Relaxed surfaces of BaPdGa (P213)

Miller indices refer to the conventional cell with roughly a = 6.8 Å. A slab's termination, or an adsorbate's site, needn't be the most stable one. Unless it was free, the lattice is the bulk crystal's, which may come from another functional.

A (110) slab with Ba4 beyond the crystal's formula (Ba12Ga8Pd8), relaxed in r2SCAN:
28
Lattice="6.8918 0 0 0 9.7465 0 0 0 27.9831" pbc="T T F"
Ba 5.858 1.613 8.22
Ba 4.456 7.254 9.1
Ba 1.154 4.938 9.581
Pd 0.565 8.154 10.215
Ga 4.541 3.954 10.315
Ba 2.441 0.924 10.546
Pd 6.312 2.4 11.143
Ga 5.758 9.694 11.201
Ga 2.337 7.339 11.804
Pd 2.866 4.891 11.917
Ga 1.079 3.366 12.762
Ba 5.858 6.355 12.815
Pd 4.006 8.89 12.792
Ba 4.468 2.411 13.726
Ba 1.022 0.025 14.258
Pd 0.56 3.294 15.192
Ba 2.412 5.829 15.168
Ga 4.524 8.817 15.221
Pd 6.312 7.292 16.066
Ga 5.783 4.844 16.179
Pd 2.866 0.037 16.841
Ga 2.312 2.489 16.782
Ba 5.887 1.513 17.437
Ga 1.095 8.229 17.669
Pd 4.011 4.029 17.768
Ba 4.6 7.245 18.402
Ba 1.01 4.929 18.883
Ba 2.412 0.823 19.763

A (110) slab with Ba6 beyond the crystal's formula (Ba22Ga16Pd16), relaxed in r2SCAN:
54
Lattice="9.7465 0 0 0 13.7836 0 0 0 27.9831" pbc="T T F"
Ba 1.492 7.872 8.239
Ba 7.425 2.25 9.086
Ba 7.18 9.407 9.145
Ba 5.042 5.753 9.537
Ba 4.682 12.744 9.568
Pd 8.257 6.358 10.155
Ga 3.875 9.252 10.312
Ga 4.104 2.293 10.423
Pd 7.981 13.187 10.382
Ba 1.037 4.327 10.465
Ba 0.835 11.481 10.462
Pd 2.375 7.423 11.119
Pd 2.441 0.613 11.189
Ga 9.694 8.085 11.203
Ga 9.733 0.982 11.262
Ga 7.421 4.551 11.683
Pd 4.963 4.079 11.902
Pd 4.767 10.935 11.917
Ga 7.21 11.395 11.897
Pd 8.955 2.867 12.679
Ga 3.371 5.801 12.744
Ba 6.399 1.023 12.812
Ba 6.325 7.924 12.835
Pd 8.857 9.791 12.805
Ga 3.341 12.773 12.844
Ba 2.465 2.376 13.737
Ba 2.38 9.339 13.71
Ba 0.025 5.866 14.166
Ba 0.014 12.744 14.338
Ga 8.887 2.45 15.14
Ba 5.843 4.475 15.108
Pd 3.239 6.328 15.183
Ga 8.785 9.249 15.231
Ba 5.797 11.363 15.205
Pd 3.321 13.241 15.289
Pd 7.187 7.523 16.039
Pd 7.456 0.62 16.089
Ga 5.011 1.048 16.162
Ga 4.732 8.013 16.226
Ga 2.477 4.472 16.656
Pd 0.027 4.094 16.769
Ga 2.455 11.49 16.815
Pd 0.022 10.859 16.892
Ga 8.097 5.757 17.503
Ba 1.395 7.797 17.466
Ba 1.627 1.179 17.574
Pd 4.215 2.906 17.576
Ga 8.289 12.707 17.717
Pd 3.922 9.769 17.835
Ba 7.499 2.438 18.416
Ba 7.135 9.171 18.429
Ba 4.742 5.74 18.837
Ba 4.998 12.813 18.897
Ba 0.905 11.318 19.785

A (110) slab with Ba10Ga2 beyond the crystal's formula (Ba24Ga16Pd14), relaxed in r2SCAN:
54
Lattice="9.7465 0 0 0 13.7836 0 0 0 27.9831" pbc="T T F"
Ba 1.946 8.302 8.084
Ba 1.544 0.961 8.211
Ba 7.177 2.189 9.126
Ba 7.374 9.602 9.063
Ba 4.903 5.684 9.565
Ba 4.867 12.596 9.647
Pd 8.158 13.121 10.206
Ga 3.884 2.328 10.301
Ba 0.811 4.549 10.448
Ga 4.085 9.267 10.368
Ba 0.981 11.332 10.614
Ga 0.039 8.089 11.049
Pd 2.452 7.476 11.054
Pd 2.375 0.547 11.182
Ga 9.681 1.078 11.201
Ga 7.305 4.496 11.829
Pd 4.865 4.008 11.875
Ga 7.363 11.428 11.889
Pd 4.916 10.952 12.027
Pd 8.899 2.871 12.729
Ga 3.358 5.812 12.718
Ba 6.327 0.98 12.837
Ba 6.404 7.909 12.781
Pd 8.929 9.693 12.771
Ga 3.337 12.709 12.858
Ba 2.399 2.429 13.697
Ba 2.461 9.295 13.737
Ba 0.032 5.891 14.241
Ba 9.729 12.718 14.281
Ga 8.807 2.37 15.147
Ba 5.835 4.449 15.118
Pd 3.281 6.299 15.154
Ga 8.856 9.264 15.23
Ba 5.801 11.331 15.221
Pd 3.265 13.157 15.296
Pd 7.249 0.611 16
Ga 4.808 1.127 16.146
Pd 7.331 7.462 16.058
Ga 4.887 7.911 16.086
Ga 2.502 4.553 16.748
Pd 0.061 4.009 16.781
Pd 9.73 10.906 16.938
Ga 2.394 11.515 16.961
Ba 1.448 1.007 17.391
Ba 1.634 7.978 17.497
Ga 8.31 5.796 17.645
Ga 8.089 12.696 17.641
Pd 4.006 2.834 17.8
Ba 7.303 2.275 18.353
Ba 7.281 9.117 18.389
Ba 5.004 5.67 18.843
Ba 4.816 13.017 18.926
Ba 0.901 4.436 19.744
Ba 0.489 11.704 19.913

A (110) slab with Ba2 beyond the crystal's formula (Ba10Ga8Pd8), relaxed in r2SCAN:
26
Lattice="6.8918 0 0 0 9.7465 0 0 0 26.104" pbc="T T F"
Ba 4.579 7.378 8.211
Ba 1.053 4.807 8.626
Pd 0.572 8.059 9.417
Ba 2.349 0.923 9.489
Ga 4.582 4.057 9.473
Pd 6.315 2.451 10.2
Ga 5.859 0.026 10.281
Ga 2.403 7.262 10.871
Pd 2.792 4.802 10.994
Pd 4.017 8.936 11.725
Ga 0.979 3.344 11.915
Ba 5.876 6.39 11.893
Ba 4.49 2.433 12.775
Ba 1.044 0.004 13.329
Ba 2.43 5.793 14.211
Ga 4.425 8.839 14.189
Pd 0.571 3.247 14.379
Pd 6.238 7.381 15.11
Ga 5.849 4.921 15.233
Ga 2.414 2.411 15.823
Pd 2.869 9.732 15.904
Ba 5.794 1.514 16.615
Ga 1.136 8.126 16.631
Pd 4.018 4.124 16.687
Ba 4.498 7.376 17.478
Ba 1.133 4.805 17.893
